Relaxed surfaces of ScNb3S6 (P6322)

Miller indices refer to the conventional cell with roughly a = 5.8 Å, c = 12.9 Å. A slab's termination, or an adsorbate's site, needn't be the most stable one. Unless it was free, the lattice is the bulk crystal's, which may come from another functional.

A (0001) slab with O added as an adsorbate (12 Nb, 1 O, 24 S and 4 Sc atoms), relaxed in RPBE with the first 27 atoms held:
41
Lattice="5.8575 0 0 0 10.1455 0 0 0 28.0673" pbc="T T F"
Sc 0.023 6.764 6.579
S 3.907 0.025 7.906
S 0.97 1.686 7.917
S 3.898 3.361 7.908
S 1.007 5.022 7.9
S 3.87 6.754 7.896
S 0.99 8.517 7.899
Nb 5.834 0.031 9.488
Nb 2.922 1.69 9.484
Nb 5.835 3.35 9.473
Nb 2.956 5.045 9.493
Nb 0.009 6.766 9.517
Nb 2.954 8.483 9.475
S 3.899 0.012 11.08
S 0.973 1.687 11.079
S 3.9 3.367 11.079
S 0.988 5.055 11.053
S 3.904 6.763 11.063
S 0.982 8.478 11.055
Sc 0.005 3.381 12.783
Sc 2.924 8.454 12.784
S 4.882 1.69 14.504
S 1.947 3.405 14.513
S 4.887 5.085 14.487
S 1.955 6.76 14.488
S 4.886 8.44 14.488
S 1.941 10.128 14.514
Nb 2.923 1.689 16.051
Nb 5.838 3.391 16.089
Nb 2.95 5.09 16.074
Nb 0.009 6.761 16.079
Nb 2.948 8.437 16.086
Nb 5.835 10.138 16.074
S 4.867 1.685 17.641
S 1.95 3.397 17.631
S 4.883 5.085 17.633
S 1.96 6.757 17.628
S 4.891 8.445 17.63
S 1.941 10.135 17.634
Sc 2.671 1.691 19.585
O 1.47 1.698 20.78

A (0001) slab (12 Nb, 24 S and 4 Sc atoms), relaxed in RPBE with the first 27 atoms held:
40
Lattice="5.8575 0 0 0 10.1455 0 0 0 28.0673" pbc="T T F"
Sc 0.023 6.764 6.579
S 3.907 0.025 7.906
S 0.97 1.686 7.917
S 3.898 3.361 7.908
S 1.007 5.022 7.9
S 3.87 6.754 7.896
S 0.99 8.517 7.899
Nb 5.834 0.031 9.488
Nb 2.922 1.69 9.484
Nb 5.835 3.35 9.473
Nb 2.956 5.045 9.493
Nb 0.009 6.766 9.517
Nb 2.954 8.483 9.475
S 3.899 0.012 11.08
S 0.973 1.687 11.079
S 3.9 3.367 11.079
S 0.988 5.055 11.053
S 3.904 6.763 11.063
S 0.982 8.478 11.055
Sc 0.005 3.381 12.783
Sc 2.924 8.454 12.784
S 4.882 1.69 14.504
S 1.947 3.405 14.513
S 4.887 5.085 14.487
S 1.955 6.76 14.488
S 4.886 8.44 14.488
S 1.941 10.128 14.514
Nb 2.921 1.693 16.049
Nb 5.834 3.41 16.093
Nb 2.95 5.103 16.079
Nb 0.006 6.762 16.081
Nb 2.95 8.424 16.094
Nb 5.832 10.119 16.074
S 1.956 6.758 17.65
S 4.915 1.682 17.675
S 1.941 3.443 17.67
S 4.879 5.099 17.661
S 4.887 8.433 17.659
S 1.925 10.095 17.667
Sc 2.903 1.691 18.991

A (0001) slab with CO added as an adsorbate (1 C, 12 Nb, 1 O, 24 S and 4 Sc atoms), relaxed in RPBE with the first 27 atoms held:
42
Lattice="5.8575 0 0 0 10.1455 0 0 0 28.0673" pbc="T T F"
Sc 0.023 6.764 6.579
S 3.907 0.025 7.906
S 0.97 1.686 7.917
S 3.898 3.361 7.908
S 1.007 5.022 7.9
S 3.87 6.754 7.896
S 0.99 8.517 7.899
Nb 5.834 0.031 9.488
Nb 2.922 1.69 9.484
Nb 5.835 3.35 9.473
Nb 2.956 5.045 9.493
Nb 0.009 6.766 9.517
Nb 2.954 8.483 9.475
S 3.899 0.012 11.08
S 0.973 1.687 11.079
S 3.9 3.367 11.079
S 0.988 5.055 11.053
S 3.904 6.763 11.063
S 0.982 8.478 11.055
Sc 0.005 3.381 12.783
Sc 2.924 8.454 12.784
S 4.882 1.69 14.504
S 1.947 3.405 14.513
S 4.887 5.085 14.487
S 1.955 6.76 14.488
S 4.886 8.44 14.488
S 1.941 10.128 14.514
Nb 2.918 1.692 16.043
Nb 5.83 3.4 16.094
Nb 2.954 5.096 16.077
Nb 0.012 6.763 16.079
Nb 2.952 8.431 16.093
Nb 5.829 10.128 16.076
S 1.961 6.758 17.645
S 4.883 1.681 17.666
S 1.945 3.418 17.664
S 4.882 5.098 17.653
S 4.894 8.435 17.652
S 1.93 10.12 17.665
Sc 2.897 1.692 19.119
C 3.469 1.631 21.386
O 3.754 1.599 22.506
